Relaxed structures: amorphous SiO2/HfO2 with an oxide layer of 75% Mo and 25% Al

Each slab has the added oxide between SiO2 below and HfO2 above. Learned potentials melted, quenched and relaxed it. DFT then relaxed only its middle, for up to 12 steps.

A slab (Al2Hf24Mo6O117Si24), relaxed in r2SCAN:
173
Lattice="10.5 0 0 0 10.5 0 0 0 30" pbc="T T F"
O 3.533 9.895 5.031
O 1.272 0.677 5.119
O 3.287 2.171 5.086
O 3.229 7.18 5.38
O 9.991 2.781 5.473
Si 2.821 0.724 5.633
O 2.45 4.68 5.597
O 9.232 0.253 5.822
O 5.011 3.895 5.774
Si 0.002 1.269 5.88
O 7.404 2.807 5.93
Si 3.462 3.5 5.993
Si 3.416 8.642 6.061
Si 2.376 6.126 6.291
Si 8.826 3.444 6.401
O 8.62 5.064 6.5
O 0.836 6.633 6.453
Si 6.089 3.212 6.777
O 1.993 8.897 6.857
O 7.237 9.408 6.948
O 4.726 8.61 6.994
Si 8.752 9.887 7.122
O 3.221 0.674 7.24
O 6.768 6.92 7.194
O 9.786 8.64 7.295
O 0.48 1.343 7.44
Si 0.744 7.982 7.383
O 5.498 1.942 7.6
O 3.233 3.182 7.592
Si 7.53 5.58 7.616
Si 6.188 8.374 7.612
O 6.457 4.384 7.829
O 3.021 6.167 7.806
O 9.069 2.975 7.943
Si 3.953 1.817 8.142
O 8.807 0.345 8.441
Si 9.789 1.639 8.5
O 1.069 7.529 8.912
O 8.348 5.718 9.01
Si 2.513 6.85 9.239
O 6.091 8.601 9.202
O 3.549 8.027 9.602
O 3.907 1.671 9.72
O 10.349 1.815 9.988
O 7.242 3.603 10.338
Si 4.902 8.552 10.299
Si 8.292 4.865 10.367
O 2.352 5.903 10.554
O 9.71 4.196 10.866
O 4.647 10.001 10.949
Si 4.44 1.075 11.131
Si 9.968 2.64 11.324
O 5.344 7.518 11.434
O 7.747 5.881 11.499
O 5.854 1.719 11.603
Si 7.085 2.75 11.72
O 8.568 2.079 11.963
Si 2.425 5.525 12.14
O 3.265 1.397 12.205
O 2.909 3.975 12.219
O 0.73 2.468 12.335
Si 2.299 2.581 12.736
O 1.25 9.633 12.666
O 6.81 3.828 12.911
O 0.964 5.526 12.884
O 3.507 6.436 12.933
Si 7.332 5.374 12.985
Si 4.945 7.238 12.974
O 6.157 6.311 13.57
O 10.183 7.596 13.604
O 8.763 5.378 13.769
O 4.829 8.611 13.772
Si 10.261 6.004 13.867
Mo 0.48 9.209 14.091
O 9.588 10.238 14.188
O 2.409 2.536 14.395
O 1.93 8.08 15.123
O 1.537 0.154 15.191
Al 5.26 9.465 15.201
O 6.965 9.873 15.274
O 0.115 5.588 15.408
O 4.158 0.362 15.625
Mo 2.65 1.36 15.802
O 6.044 4.562 15.932
O 9.604 8.415 16.04
Mo 8.551 9.772 16.249
O 4.599 8.285 16.396
Mo 2.862 7.921 16.642
O 9.607 0.634 16.727
O 4.033 2.77 16.735
O 9.678 3.22 16.943
Mo 9.774 4.97 16.966
Mo 5.541 3.592 17.213
O 1.699 1.791 17.262
O 2.663 6.319 17.336
O 8.245 5.651 17.501
O 6.802 2.377 17.578
O 2.217 9.214 17.623
O 7.765 9.396 17.767
Al 10.307 1.669 18.05
O 0.442 5.364 18.167
O 5.605 4.502 18.838
O 8.96 0.995 19.221
O 0.308 3.019 19.197
O 0.85 0.491 19.318
O 6.153 7.502 19.392
O 6.314 0.413 19.549
O 3.398 0.556 19.526
O 2.998 4.011 19.488
Hf 2.132 5.959 19.493
O 0.929 7.628 19.461
O 3.421 7.606 19.464
Hf 7.376 2.173 19.611
O 8.322 3.997 19.579
O 8.662 7.479 19.56
Hf 7.404 5.849 19.686
Hf 2.086 2.18 19.836
Hf 7.29 9.124 19.774
Hf 2.094 9.312 19.797
O 5.81 2.471 20.872
Hf 9.918 3.872 20.925
Hf 4.563 4.094 20.905
O 0.622 5.55 20.858
Hf 4.803 0.522 20.959
Hf 10.02 0.537 20.998
Hf 10.067 7.448 20.959
Hf 4.766 7.49 20.953
O 5.894 5.664 21.105
O 0.636 9.305 21.249
O 3.319 5.826 21.33
O 5.853 9.207 21.259
O 8.601 9.395 21.33
O 0.731 2.195 21.419
O 8.574 2.187 21.423
O 3.392 2.297 21.434
O 8.633 5.757 21.407
O 3.365 9.289 21.415
O 4.495 0.522 23.063
O 9.746 0.512 23.078
O 4.495 4.019 23.064
O 9.748 4.014 23.08
O 4.497 7.521 23.06
O 9.748 7.516 23.081
O 1.968 0.516 23.259
O 7.22 0.525 23.27
O 1.97 4.019 23.262
O 7.222 4.022 23.269
O 1.967 7.519 23.257
O 7.224 7.524 23.269
Hf 3.087 2.268 23.545
Hf 3.086 5.771 23.544
Hf 3.086 9.269 23.542
Hf 8.338 2.272 23.564
Hf 8.339 5.772 23.565
Hf 8.338 9.274 23.563
Hf 5.748 7.524 24.649
Hf 0.506 0.515 24.657
Hf 5.747 0.524 24.652
Hf 0.507 4.016 24.659
Hf 5.748 4.023 24.652
Hf 0.506 7.517 24.659
O 4.457 2.275 25.02
O 9.715 2.266 25.033
O 4.455 5.776 25.018
O 9.711 5.764 25.037
O 4.455 9.273 25.016
O 9.711 9.272 25.036
O 1.657 2.265 25.076
O 6.898 2.275 25.087
O 1.654 5.77 25.077
O 6.895 5.774 25.081
O 1.655 9.264 25.077
O 6.895 9.275 25.082

A slab (Al2Hf24Mo6O117Si24), relaxed in r2SCAN:
173
Lattice="10.5 0 0 0 10.5 0 0 0 30" pbc="T T F"
O 6.418 1.572 5.179
O 6.151 4.342 5.205
O 4.098 6.416 5.181
O 1.29 6.825 5.225
O 9.166 7.465 5.325
O 8.534 3.008 5.352
O 7.341 9.453 5.486
Si 6.956 3.012 5.749
O 4.811 10.078 5.745
O 0.769 2.7 5.751
O 10.021 4.987 5.814
Si 5.498 5.743 5.813
O 6.619 6.899 5.757
Si 6.309 0.128 5.939
Si 2.75 7.057 5.92
Si 10.364 6.546 5.955
Si 7.791 7.989 6.039
O 2.642 0.963 6.209
Si 9.867 3.431 6.16
O 2.774 8.665 6.15
Si 3.431 10.082 6.573
Si 2.055 2.389 6.708
O 3.116 3.634 6.728
O 5.06 5.32 7.319
O 2.64 6.227 7.313
O 6.863 2.955 7.382
O 6.517 0.387 7.524
O 10.346 6.828 7.566
O 8.091 8.083 7.647
O 9.66 3.035 7.735
Si 3.524 4.917 7.672
O 3.594 10.123 8.18
O 1.585 2.335 8.266
Si 6.589 1.735 8.409
Si 9.029 7.041 8.486
O 8.13 5.674 8.66
Si 0.127 2.541 8.969
O 5.229 2.06 9.196
O 3.228 4.551 9.208
O 7.731 1.387 9.524
O 5.52 9.044 9.631
Si 4.006 9.649 9.658
O 0.045 1.121 9.778
O 5.628 4.977 9.835
O 9.553 7.646 9.891
Si 7.132 5.478 9.957
O 3.138 8.372 10.095
O 10.32 3.619 10.166
Si 4.196 4.666 10.496
O 7.033 6.978 10.6
O 3.9 0.44 10.681
O 1.343 6.682 10.722
Si 4.848 1.779 10.755
O 7.772 4.245 10.794
Si 6.415 8.444 10.839
Si 7.598 0.701 11.004
O 7.537 9.576 11.068
Si 10.337 7.028 11.169
Si 2.754 7.275 11.217
O 4.22 3.207 11.268
Si 9.298 4.179 11.308
Si 0.049 0.904 11.384
O 3.756 5.987 11.355
O 6.201 1.343 11.584
O 9.65 5.687 11.649
O 8.975 0.971 11.812
O 0.859 10.083 11.796
O 5.455 8.305 12.158
O 0.865 2.02 12.256
O 10.346 7.924 12.511
O 2.509 8.193 12.564
O 9.322 3.428 12.738
Si 1.073 8.908 12.885
O 2.17 5.883 13.664
Mo 0.243 2.844 13.839
Mo 5.37 8.342 14.028
O 2.024 3.14 14.352
O 0.978 9.351 14.441
O 4.619 9.98 14.532
O 6.926 8.284 14.644
O 4.519 7.024 14.684
O 0.049 4.542 14.776
O 10.137 1.658 14.855
Mo 1.831 4.98 15.03
O 6.45 5.184 14.972
O 5.666 2.054 15.142
Mo 4.795 0.807 15.851
O 3.655 4.562 16.087
O 3.181 1.427 16.34
Mo 5.461 5.165 16.335
Mo 1.201 9.22 16.321
O 1.866 6.074 16.431
O 2.841 8.897 16.525
O 0.271 7.965 17.027
O 5.67 0.23 17.231
O 0.79 0.342 17.152
Al 1.821 1.838 17.348
O 6.081 3.862 17.337
O 5.606 6.683 17.29
O 1.461 3.551 17.364
Al 2.631 4.922 17.684
O 3.994 4.899 18.854
O 1.618 5.549 19.035
O 1.816 1.685 19.073
O 1.656 8.924 19.144
O 6.948 8.959 19.087
O 4.445 1.884 19.197
O 6.954 1.885 19.153
O 9.802 1.951 19.216
O 9.627 5.412 19.213
O 4.439 8.948 19.219
O 9.684 8.959 19.25
Hf 5.76 3.561 19.45
O 6.662 5.432 19.367
Hf 5.801 7.319 19.354
Hf 5.754 0.173 19.462
Hf 0.346 3.733 19.458
Hf 0.404 7.241 19.502
Hf 0.466 0.112 19.57
Hf 3.115 1.876 20.699
Hf 8.327 1.913 20.678
Hf 3.052 5.388 20.681
Hf 8.216 5.428 20.713
Hf 3.057 8.897 20.665
Hf 8.287 8.948 20.7
O 1.887 3.642 20.764
O 1.895 7.142 20.919
O 7.18 7.243 20.923
O 1.915 0.141 21.001
O 7.17 0.168 20.957
O 7.194 3.618 20.954
O 4.452 7.012 20.965
O 4.459 0.173 21.133
O 4.441 3.688 21.133
O 9.7 3.68 21.147
O 9.704 7.168 21.14
O 9.7 0.185 21.162
O 3.309 1.905 22.81
O 8.559 1.904 22.813
O 3.309 5.407 22.81
O 8.559 5.405 22.812
O 3.31 8.905 22.809
O 8.56 8.903 22.812
O 0.587 1.902 23.012
O 5.838 1.904 23.008
O 0.587 5.401 23.01
O 5.838 5.403 23.007
O 0.588 8.902 23.009
O 5.838 8.904 23.006
Hf 9.977 0.15 23.297
Hf 4.727 0.155 23.294
Hf 4.726 3.654 23.293
Hf 9.975 3.651 23.298
Hf 4.726 7.154 23.292
Hf 9.975 7.151 23.297
Hf 2.063 1.901 24.397
Hf 7.312 1.902 24.397
Hf 2.063 5.401 24.397
Hf 7.312 5.403 24.397
Hf 2.064 8.9 24.396
Hf 7.311 8.903 24.396
O 0.918 0.15 24.822
O 3.36 0.153 24.766
O 6.167 0.154 24.819
O 8.609 0.152 24.77
O 0.917 3.651 24.825
O 3.358 3.653 24.765
O 6.167 3.655 24.821
O 8.608 3.654 24.771
O 0.919 7.151 24.822
O 3.359 7.154 24.768
O 6.167 7.154 24.819
O 8.608 7.154 24.772

A slab (Al2Hf24Mo6O117Si24), relaxed in r2SCAN:
173
Lattice="10.5 0 0 0 10.5 0 0 0 30" pbc="T T F"
O 2.559 4.74 5.21
O 4.433 6.752 5.224
O 5.259 4.156 5.28
O 10.474 4.151 5.547
Si 4.066 5.213 5.658
O 2.59 8.597 5.657
O 5.133 9.379 5.72
O 5.955 1.586 5.765
O 10.284 9.016 5.935
O 7.864 3.404 5.958
Si 6.244 3.152 6.144
Si 4.122 8.143 6.063
Si 1.242 4.993 6.162
O 0.971 6.608 6.193
O 7.634 10.082 6.221
Si 6.064 0.06 6.378
Si 1.165 8.214 6.365
Si 9.262 3.897 6.622
Si 8.955 9.348 6.861
O 3.843 5.244 7.257
O 9.126 5.378 7.264
O 8.441 7.936 7.435
O 5.896 3.523 7.69
O 1.379 4.453 7.714
O 4.256 7.725 7.662
O 9.848 2.943 7.837
O 5.434 0.229 7.878
O 1.408 8.662 7.898
O 6.817 6.023 8.038
Si 8.358 6.497 8.114
O 9.446 10.3 8.075
Si 3.867 6.323 8.451
Si 0.545 3.571 8.811
Si 6.134 4.733 8.752
O 2.498 6.592 9.2
Si 6.212 0.468 9.282
O 7.634 1.341 9.264
Si 1.709 7.99 9.367
Si 8.503 10.443 9.405
O 1.429 2.426 9.46
O 4.862 5.515 9.451
O 7.082 9.564 9.488
O 8.748 6.459 9.689
O 7.072 4.209 9.932
O 0.12 4.657 9.936
O 0.449 7.445 10.241
O 2.547 8.952 10.317
O 5.24 1.066 10.401
Si 10.11 6.092 10.457
O 9.305 10.06 10.754
Si 2.167 2.37 10.909
O 3.65 3.054 10.868
O 2.499 0.819 11.133
Si 4.839 2.175 11.539
Si 7.313 3.936 11.503
Si 2.942 9.858 11.589
O 8.756 3.32 11.701
O 4.521 9.573 11.866
O 6.176 2.918 11.974
O 1.211 3.032 11.986
O 10.063 5.656 12.102
Si 8.794 9.448 12.187
Al 10.236 3.754 12.428
O 8.782 7.824 12.376
O 7.232 9.883 12.383
O 7.071 5.276 12.458
O 4.43 5.032 12.675
Si 5.772 9.301 12.836
O 4.322 1.631 12.991
O 5.87 7.687 13.003
O 2.159 9.606 12.96
O 9.938 9.963 13.23
Si 9.749 6.856 13.284
O 0.662 7.618 13.375
Mo 5.601 5.905 13.478
Si 0.825 9.193 13.739
O 10.069 3.431 14.141
O 5.53 9.984 14.299
O 2.804 3.624 14.516
O 3.802 6.666 14.551
Mo 3.729 2.219 14.701
O 9.258 6.323 14.682
O 6.01 5.176 15.055
O 2.676 1.039 15.267
O 7.936 1.861 15.265
O 0.916 9.391 15.31
Mo 9.326 2.766 15.627
Mo 6.277 9.421 15.922
O 1.263 6.006 15.986
O 5.892 7.772 16.014
O 8.121 9.525 16.026
O 4.945 2.595 16.083
Mo 3.014 6.354 16.102
O 8.268 4.285 16.189
O 10.329 1.347 16.294
Hf 10 9.668 16.644
Al 6.809 5.197 16.67
Hf 9.755 5.745 16.678
O 3.901 5.053 16.834
O 10.447 3.724 17.028
O 3.328 7.803 17.123
O 7.808 6.538 17.24
O 5.46 10.179 17.191
O 10.214 7.768 17.405
O 2.808 2.893 17.759
Mo 4.514 3.103 17.906
O 6.049 4.348 18.012
Hf 0.563 2.073 18.32
O 9.98 0.054 18.375
O 2.006 0.722 18.562
O 5.268 1.712 18.684
O 9.571 5.632 18.832
O 2.182 6.11 18.809
O 5.701 6.841 18.929
Hf 3.789 7.54 19.138
Hf 7.693 7.538 19.089
Hf 0.438 7.276 19.321
O 7.155 9.437 19.296
O 9.377 2.311 19.426
O 4.17 3.971 19.688
O 1.008 3.495 19.82
O 1.931 8.509 19.759
O 4.32 9.302 19.832
O 9.429 8.435 19.989
Hf 5.732 0.229 20.137
Hf 9.17 0.034 20.217
Hf 5.906 5.112 20.178
Hf 2.417 10.418 20.249
O 7.466 3.951 20.345
Hf 9.399 4.171 20.29
Hf 2.362 4.821 20.326
O 7.436 6.497 20.748
O 0.53 0.674 20.808
O 7.484 0.976 20.832
O 3.995 1.092 20.845
O 3.981 6.271 20.785
O 0.575 5.968 20.853
O 2.275 4.994 22.424
O 5.777 4.995 22.424
O 9.278 4.994 22.423
O 2.277 10.243 22.426
O 5.775 10.244 22.425
O 9.278 10.243 22.426
O 2.277 2.269 22.618
O 5.777 2.269 22.62
O 9.274 2.269 22.617
O 2.276 7.521 22.616
O 5.777 7.521 22.619
O 9.276 7.52 22.617
Hf 0.525 1.154 22.907
Hf 4.026 1.154 22.908
Hf 7.525 1.155 22.909
Hf 0.525 6.404 22.906
Hf 4.026 6.405 22.906
Hf 7.526 6.405 22.907
Hf 2.277 3.74 24.007
Hf 5.777 3.741 24.007
Hf 9.276 3.741 24.007
Hf 2.276 8.99 24.008
Hf 5.777 8.991 24.009
Hf 9.277 8.99 24.009
O 0.525 2.593 24.43
O 4.026 2.593 24.433
O 7.526 2.592 24.436
O 0.525 5.035 24.38
O 4.025 5.035 24.38
O 7.528 5.034 24.38
O 0.527 7.842 24.432
O 4.025 7.843 24.432
O 7.527 7.842 24.434
O 0.527 10.285 24.383
O 4.026 10.284 24.384
O 7.526 10.283 24.383

A slab (Al2Hf24Mo6O117Si24), relaxed in r2SCAN:
173
Lattice="10.5 0 0 0 10.5 0 0 0 30" pbc="T T F"
O 8.712 0.802 5.145
O 3.571 0.845 5.312
O 0.924 1.578 5.259
O 3.072 6.178 5.301
O 9.361 3.34 5.387
O 2.744 3.464 5.401
O 6.132 10.405 5.543
O 8.337 8.736 5.586
Si 9.87 1.815 5.724
O 0.664 5.128 5.708
Si 2.43 1.911 5.829
O 8.807 6.131 5.796
O 4.128 8.732 5.771
Si 2.249 4.91 5.949
Si 7.721 10.218 5.888
Si 9.651 4.77 6.13
Si 4.583 10.281 6.07
Si 3.612 7.319 6.357
Si 8.448 7.494 6.627
O 4.711 6.505 7.235
O 9.931 1.533 7.328
O 7.008 7.413 7.32
O 2.352 7.602 7.366
O 2.51 1.845 7.456
O 7.852 10.403 7.501
O 2.392 4.998 7.574
O 4.439 0.126 7.673
O 9.295 4.494 7.703
O 9.434 7.773 7.904
O 7.606 2.42 7.997
O 6.715 4.896 8.085
Si 6.062 6.389 8.095
Si 8.604 1.15 8.182
Si 2.115 6.365 8.405
Si 3.667 1.329 8.474
Si 7.96 3.932 8.455
O 4.771 2.489 8.85
O 0.676 6.385 9.095
Si 10.227 7.685 9.278
O 3.189 6.727 9.549
O 0.64 9.033 9.453
O 2.812 0.458 9.623
O 5.946 6.93 9.588
O 8.99 0.823 9.732
O 8.385 3.969 10.018
O 3.001 4.052 10.14
Si 4.478 3.386 10.246
Si 1.719 9.936 10.324
O 9.227 7.318 10.5
O 5.494 4.592 10.636
O 0.527 4.015 10.732
Si 5.718 6.182 10.992
Si 2.996 7.194 11.083
O 0.732 0.435 11.169
Si 9.653 0.856 11.232
Si 9.493 3.868 11.202
O 2.512 8.757 11.182
Si 1.947 4.485 11.314
O 4.436 2.36 11.521
O 1.962 6.079 11.684
O 4.462 6.907 11.717
O 9.404 2.36 11.822
O 7.047 6.445 11.857
Si 8.655 6.648 11.872
O 9.238 5.154 12.173
O 8.95 10.306 12.262
O 2.415 3.662 12.626
Si 3.76 2.797 12.94
O 9.01 7.725 13.029
Si 8.661 9.254 13.455
O 4.88 3.788 13.683
O 7.028 9.239 13.711
O 3.375 1.685 14.017
O 5.223 6.947 14.19
O 0.961 7.668 14.299
O 1.654 10.315 14.468
O 0.248 2.806 14.858
Mo 6.133 8.138 14.922
O 9.387 9.607 14.886
Mo 0.972 8.948 15.388
Hf 1.923 1.647 15.476
Mo 4.657 3.694 15.537
O 2.911 3.655 15.724
O 8.942 5.022 15.713
O 7.436 7.345 15.837
O 4.982 9.178 15.809
O 5.367 2.196 16.207
Mo 9.894 3.571 16.245
O 5.282 5.047 16.331
O 0.449 0.337 16.674
O 2.152 8.454 16.668
O 8.831 2.4 16.891
O 10.188 8.211 16.857
O 7.099 0.212 16.952
O 2.984 0.921 17.041
Hf 5.086 0.326 17.071
Hf 8.941 10.064 17.07
O 1.084 2.806 17.22
Hf 8.91 6.585 17.185
O 10.398 4.901 17.587
O 7.399 5.515 18.097
O 2.044 6.025 18.083
O 7.983 8.493 18.072
O 3.195 3.483 18.433
Hf 1.271 1.091 18.503
Hf 1.261 7.908 18.491
Mo 1.657 4.363 18.648
O 5.008 9.251 18.634
O 9.884 0.114 18.915
O 5.005 1.153 18.923
O 9.959 6.934 19.027
O 4.886 6.329 19.137
O 2.12 9.77 19.11
Al 6.613 8.688 19.208
O 5.722 3.58 19.42
O 0.393 3.146 19.496
Mo 6.321 5.284 19.49
Al 6.357 1.385 20.017
O 2.645 1.522 20.142
Hf 3.847 10.257 20.124
O 7.938 2.009 20.239
O 7.041 7.233 20.196
O 2.025 7.457 20.247
O 7.05 10.162 20.177
O 2.335 4.689 20.381
Hf 3.856 3.173 20.468
O 7.753 4.888 20.66
Hf 9.333 3.335 20.811
Hf 3.705 6.759 20.822
Hf 8.97 6.769 20.781
Hf 8.994 10.491 20.75
O 4.543 8.572 21.166
O 9.731 8.64 21.191
O 10.172 1.52 21.336
O 5.073 1.575 21.263
O 4.856 5.02 21.268
O 10.143 5.16 21.291
O 3.649 3.312 22.899
O 8.903 3.33 22.899
O 3.654 6.801 22.905
O 8.906 6.83 22.897
O 3.648 10.325 22.908
O 8.901 10.319 22.907
O 0.926 3.323 23.101
O 6.178 3.321 23.087
O 0.933 6.824 23.097
O 6.179 6.818 23.088
O 0.927 10.321 23.113
O 6.173 10.322 23.102
Hf 5.057 1.573 23.389
Hf 10.314 1.573 23.391
Hf 5.058 5.068 23.383
Hf 10.314 5.076 23.384
Hf 5.065 8.567 23.386
Hf 10.314 8.571 23.396
Hf 2.398 3.319 24.488
Hf 7.642 3.325 24.479
Hf 2.397 6.815 24.49
Hf 7.647 6.821 24.479
Hf 2.398 10.319 24.496
Hf 7.645 10.323 24.487
O 8.934 5.08 24.85
O 1.247 1.574 24.921
O 3.688 1.572 24.865
O 6.495 1.578 24.912
O 8.934 1.58 24.853
O 1.244 5.074 24.917
O 3.687 5.059 24.859
O 6.493 5.072 24.908
O 1.249 8.566 24.927
O 3.689 8.563 24.853
O 6.498 8.569 24.911
O 8.937 8.572 24.863

A slab (Al2Hf24Mo6O117Si24), relaxed in r2SCAN:
173
Lattice="10.5 0 0 0 10.5 0 0 0 30" pbc="T T F"
O 4.519 5.859 5.087
O 6.736 7.377 5.226
O 4.384 8.617 5.189
O 4.951 3.143 5.422
O 5.227 0.574 5.624
O 8.844 5.83 5.564
Si 5.155 7.275 5.61
O 8.979 3.137 5.763
O 2.621 10.382 5.876
O 0.638 4.596 6.021
Si 4.517 4.554 6.078
Si 4.161 9.939 6.095
Si 8.043 7.101 6.161
O 9.036 8.365 6.223
O 8.569 0.456 6.27
O 1.422 2.11 6.331
Si 9.541 4.578 6.28
Si 5.426 1.963 6.439
Si 8.461 1.982 6.785
O 3.075 4.313 6.772
Si 1.598 0.597 6.912
Si 1.624 3.633 6.885
O 6.899 2.22 7.004
Si 9.264 9.726 7.059
O 0.322 10.137 7.104
O 5.689 4.797 7.185
O 5.017 7.252 7.237
O 7.51 6.721 7.659
O 4.37 9.854 7.735
O 4.508 1.939 7.793
O 9.303 4.631 7.914
Si 6.006 6.187 7.957
O 9.339 2.092 8.166
O 2.257 0.732 8.39
O 1.1 3.578 8.438
O 8.564 9.489 8.527
Si 3.866 0.668 8.576
Si 10.008 3.449 8.799
O 5.847 5.997 9.543
O 2.392 5.895 9.936
O 4.547 0.924 10.034
O 3.547 3.343 9.999
Si 8.532 8.834 10.006
O 9.697 7.685 10.108
O 9.692 3.511 10.36
O 7.11 8.099 10.471
Si 2.613 4.536 10.569
Si 6.724 6.521 10.787
Si 4.378 2.301 10.889
O 8.154 5.802 11.004
O 8.906 9.877 11.242
O 5.561 3.308 11.442
O 1.559 3.626 11.419
Si 9.459 6.688 11.372
Si 0.02 4.011 11.655
O 0.071 5.632 11.768
O 3.887 9.398 11.76
O 5.929 5.956 12.117
O 3.7 1.696 12.258
O 3.568 4.971 12.29
Si 5.22 4.54 12.457
Si 9.499 9.278 12.636
O 9.198 7.678 12.658
O 0.605 9.471 12.807
Mo 4.081 0.007 13.002
O 10.012 3.381 13.024
O 2.106 7.295 13.121
O 5.718 10.417 13.42
Si 2.72 5.843 13.489
Si 1.595 8.674 13.837
O 5.461 3.889 13.924
O 8.778 9.948 13.976
O 1.75 4.835 14.264
O 2.85 9.691 14.261
O 3.996 6.255 14.47
O 1.504 1.511 14.747
Hf 0.514 3.202 14.698
O 4.113 1.696 14.998
Si 4.982 3.075 15.248
O 0.809 8.391 15.201
O 9.382 2.199 15.326
O 7.99 6.712 15.337
O 6.63 9.127 15.64
Mo 8.136 9.815 15.702
Mo 2.666 0.957 16.128
O 4.073 4.147 16.078
O 6.204 2.611 16.186
Mo 3.843 6.023 16.301
O 2.588 7.259 16.603
O 9.122 8.627 16.579
O 0.231 3.927 16.72
O 7.89 0.702 16.931
Mo 8.601 6.434 16.885
O 5.284 6.587 16.935
O 1.076 10.479 17.017
O 2.576 2.284 17.132
Hf 9.05 2.775 17.09
O 8.127 4.662 17.119
O 3.702 10.294 17.076
Hf 0.93 8.418 17.183
O 10.434 6.517 17.468
Al 6.467 1.618 17.563
O 2.921 5.271 18.031
O 7.653 6.884 18.287
O 10.136 1.947 18.575
O 7.461 2.638 18.643
Hf 0.732 4.754 18.594
Al 0.539 0.424 18.731
O 5.439 1.021 18.792
O 10.062 9.403 18.806
O 5.316 4.173 18.879
O 2.288 8.577 18.872
O 5.438 8.721 19.038
Hf 3.964 10.013 19.189
Hf 7.407 4.722 19.253
O 2.159 0.671 19.371
O 2.232 3.488 19.359
O 9.414 4.334 19.418
Mo 3.777 4.677 19.562
O 1.242 6.034 19.973
O 3.932 6.239 20.412
O 6.641 5.953 20.486
Hf 9.323 2.417 20.567
Hf 2.111 7.641 20.644
Hf 9.262 9.589 20.618
O 10.466 0.718 20.677
O 7.829 0.781 20.689
Hf 6.092 1.733 20.655
Hf 5.809 7.702 20.652
Hf 2.325 2.026 20.792
O 4.186 0.932 20.872
O 7.396 3.396 21.051
O 3.906 3.517 21.095
O 3.903 8.713 21.12
O 0.55 3.201 21.237
O 0.469 8.648 21.218
O 7.485 8.7 21.152
O 2.238 2.196 22.836
O 5.731 2.194 22.837
O 9.225 2.194 22.838
O 5.728 7.448 22.816
O 9.227 7.449 22.812
O 2.235 7.452 22.811
O 2.235 4.723 23.021
O 5.731 4.721 23.032
O 9.231 4.72 23.027
O 2.237 9.979 23.009
O 5.74 9.977 23.012
O 9.235 9.978 23.01
Hf 0.483 3.608 23.319
Hf 3.982 3.605 23.323
Hf 7.48 3.606 23.325
Hf 0.486 8.863 23.29
Hf 3.987 8.86 23.291
Hf 7.485 8.859 23.294
Hf 2.238 0.939 24.414
Hf 5.738 0.939 24.416
Hf 9.236 0.938 24.415
Hf 2.234 6.201 24.4
Hf 5.731 6.201 24.407
Hf 9.232 6.2 24.402
O 0.485 2.234 24.789
O 3.984 2.233 24.798
O 7.48 2.235 24.799
O 0.485 5.053 24.836
O 3.979 5.05 24.844
O 7.483 5.053 24.842
O 0.482 7.493 24.762
O 3.98 7.492 24.769
O 7.48 7.493 24.77
O 0.487 10.29 24.828
O 3.988 10.289 24.828
O 7.489 10.29 24.833
